Relaxed structures: Pnma CaH2(011) on F-43m GaAs(110)

1 cell of CaH2(011) on 2 of GaAs(110), with [100] along [001]; the film is strained by +4.7% and −4.0% in the plane and −0.2% along its normal. The learned potential PET-MAD placed the film on the substrate, for up to three pairs of terminations. DFT then relaxed up to 6 Å on each side of the interface, with the rest of the substrate held and the rest of the film rigid, and the same atoms of each slab alone.

The interface (24 As, 24 Ca, 24 Ga and 48 H atoms), relaxed in r2SCAN+rVV10:
120
Lattice="0 5.6497 0 -7.9899 0 0 0 0 56" pbc="T T F"
As -4.003 1.229 7.072
As -0.008 1.229 7.072
Ga -6 2.421 7.741
Ga -2.005 2.421 7.741
Ga -3.996 0.015 9.226
Ga -0.001 0.015 9.226
As -5.995 4.246 9.326
As -2 4.246 9.326
As -3.996 1.387 11.291
As -0.001 1.387 11.291
Ga -5.992 2.811 11.323
Ga -1.998 2.811 11.323
Ga -3.995 0 13.305
Ga 0 0 13.305
As -5.992 4.237 13.305
As -1.998 4.237 13.305
As -3.995 1.412 15.302
As 0 1.412 15.302
Ga -5.992 2.825 15.302
Ga -1.998 2.825 15.302
Ga -3.995 0 17.3
Ga 0 0 17.3
As -5.992 4.237 17.3
As -1.998 4.237 17.3
As -3.995 1.412 19.297
As 0 1.412 19.297
Ga -5.992 2.825 19.297
Ga -1.998 2.825 19.297
Ga -3.995 0 21.295
Ga 0 0 21.295
As -5.992 4.237 21.295
As -1.998 4.237 21.295
As -3.995 1.412 23.292
As 0 1.412 23.292
Ga -5.992 2.825 23.292
Ga -1.998 2.825 23.292
As -6.018 4.211 25.318
As -2.019 4.251 25.264
Ga -4.038 5.639 25.284
Ga -0.004 5.647 25.287
Ga -2.05 2.825 27.235
As -4.051 1.418 27.274
As -0.038 1.418 27.278
Ga -6.041 2.864 27.384
Ga -3.977 5.57 29.19
Ga -0.12 5.552 29.182
As -2.062 4.065 29.298
As -6.047 4.205 29.477
H -3.708 0.924 30.582
H -0.175 0.853 30.554
Ca -5.502 2.263 31.693
Ca -1.564 2.455 31.687
H -5.678 0.171 31.828
H -1.6 4.64 31.944
H -3.566 2.954 32.532
H -7.531 1.99 32.605
Ca -3.686 5.2 32.572
Ca -7.626 5.257 32.584
H -2.041 0.962 33.478
H -5.923 3.898 33.495
H -4.982 1.169 33.965
H -0.998 3.649 34.051
H -7.438 0.178 34.705
H -3.446 4.667 34.707
Ca -7.227 2.395 34.884
Ca -3.229 2.454 34.871
Ca -5.441 5.217 35.685
Ca -1.455 5.268 35.683
H -1.239 1.832 35.842
H -5.229 2.991 35.842
H -3.687 0.86 36.617
H -7.683 3.969 36.619
H -6.724 1.149 37.055
H -2.735 3.686 37.05
H -1.191 0.158 37.84
H -5.19 4.683 37.842
Ca -0.957 2.387 37.998
Ca -4.947 2.45 37.999
Ca -7.187 5.212 38.804
Ca -3.188 5.274 38.803
H -2.953 1.849 38.963
H -6.946 2.978 38.962
H -5.407 0.86 39.75
H -1.413 3.969 39.752
H -0.454 1.149 40.188
H -4.455 3.686 40.183
H -2.911 0.158 40.972
H -6.91 4.683 40.974
Ca -2.678 2.387 41.131
Ca -6.668 2.45 41.132
Ca -0.918 5.212 41.937
Ca -4.909 5.274 41.936
H -4.674 1.849 42.096
H -0.676 2.978 42.095
H -7.128 0.86 42.883
H -3.134 3.969 42.884
H -2.174 1.149 43.321
H -6.176 3.686 43.316
H -4.648 0.146 44.072
H -0.655 4.686 44.072
Ca -4.443 2.372 44.273
Ca -0.447 2.463 44.273
Ca -2.654 5.159 45.058
Ca -6.65 5.325 45.057
H -6.453 1.906 45.216
H -2.458 2.929 45.215
H -0.914 0.835 46.019
H -4.913 3.998 46.017
H -3.915 0.983 46.342
H -7.909 3.843 46.342
H -6.391 0.355 47.245
H -2.397 4.472 47.244
Ca -2.353 2.281 47.407
Ca -6.349 2.55 47.409
Ca -4.425 5.139 48.147
Ca -0.432 5.344 48.146
H -0.319 1.975 48.394
H -4.309 2.858 48.396
H -2.531 0.518 48.93
H -6.527 4.324 48.919

The strained slab of Pnma CaH2(011) alone (24 Ca and 48 H atoms), relaxed in r2SCAN+rVV10:
72
Lattice="0 5.6497 0 -7.9899 0 0 0 0 32" pbc="T T F"
H -3.406 1.469 7.075
H -7.401 3.344 7.076
H -5.621 0.021 7.558
H -1.626 4.794 7.559
Ca -5.508 2.303 7.831
Ca -1.513 2.512 7.831
Ca -7.575 5.098 8.566
Ca -3.581 5.366 8.565
H -7.548 1.637 8.705
H -3.553 3.178 8.705
H -2.02 1.005 9.616
H -6.015 3.808 9.616
H -5.025 1.16 9.927
H -1.03 3.654 9.927
H -7.462 0.092 10.745
H -3.467 4.721 10.744
Ca -7.285 2.322 10.912
Ca -3.291 2.491 10.91
Ca -5.481 5.184 11.705
Ca -1.486 5.28 11.703
H -1.294 1.855 11.878
H -5.288 2.959 11.879
H -3.752 0.85 12.646
H -7.748 3.958 12.648
H -6.789 1.138 13.084
H -2.8 3.675 13.079
H -1.256 0.147 13.868
H -5.255 4.672 13.87
Ca -5.013 2.44 14.027
Ca -1.023 2.377 14.027
Ca -7.253 5.202 14.832
Ca -3.254 5.263 14.832
H -3.019 1.839 14.992
H -7.011 2.967 14.991
H -5.473 0.85 15.779
H -1.479 3.958 15.78
H -0.52 1.138 16.217
H -4.521 3.675 16.211
H -2.977 0.147 17.001
H -6.976 4.672 17.003
Ca -6.733 2.44 17.16
Ca -2.743 2.377 17.159
Ca -0.983 5.202 17.965
Ca -4.974 5.263 17.965
H -4.739 1.839 18.125
H -0.742 2.967 18.123
H -7.193 0.85 18.912
H -3.199 3.958 18.913
H -2.24 1.138 19.349
H -6.241 3.675 19.344
H -4.714 0.136 20.101
H -0.721 4.676 20.1
Ca -4.508 2.361 20.302
Ca -0.513 2.453 20.301
Ca -2.719 5.148 21.087
Ca -6.715 5.315 21.086
H -6.519 1.896 21.245
H -2.523 2.919 21.243
H -0.98 0.824 22.048
H -4.978 3.987 22.046
H -3.981 0.973 22.37
H -7.974 3.833 22.371
H -6.457 0.345 23.273
H -2.463 4.462 23.273
Ca -2.419 2.271 23.435
Ca -6.414 2.54 23.437
Ca -4.49 5.129 24.175
Ca -0.498 5.334 24.175
H -0.384 1.964 24.423
H -4.375 2.848 24.425
H -6.593 4.313 24.948
H -2.597 0.508 24.958
